Relaxed crystal structures

HfZr5N5 (C2/m), relaxed in OFR2:
{"group": "C2/m", "cell": {"a": 10.223, "b": 4.575, "c": 6.435, "beta": 108.68}, "sites": [["Hf", "2a", 0, 0, 0], ["Zr", "2c", 0, 0, 0.5], ["Zr", "4i", 0.3256, 0, 0.6678], ["Zr", "4i", 0.3308, 0, 0.1629], ["N", "2b", 0, 0.5, 0], ["N", "4i", 0.1629, 0, 0.327], ["N", "4i", 0.1643, 0, 0.8379]]}
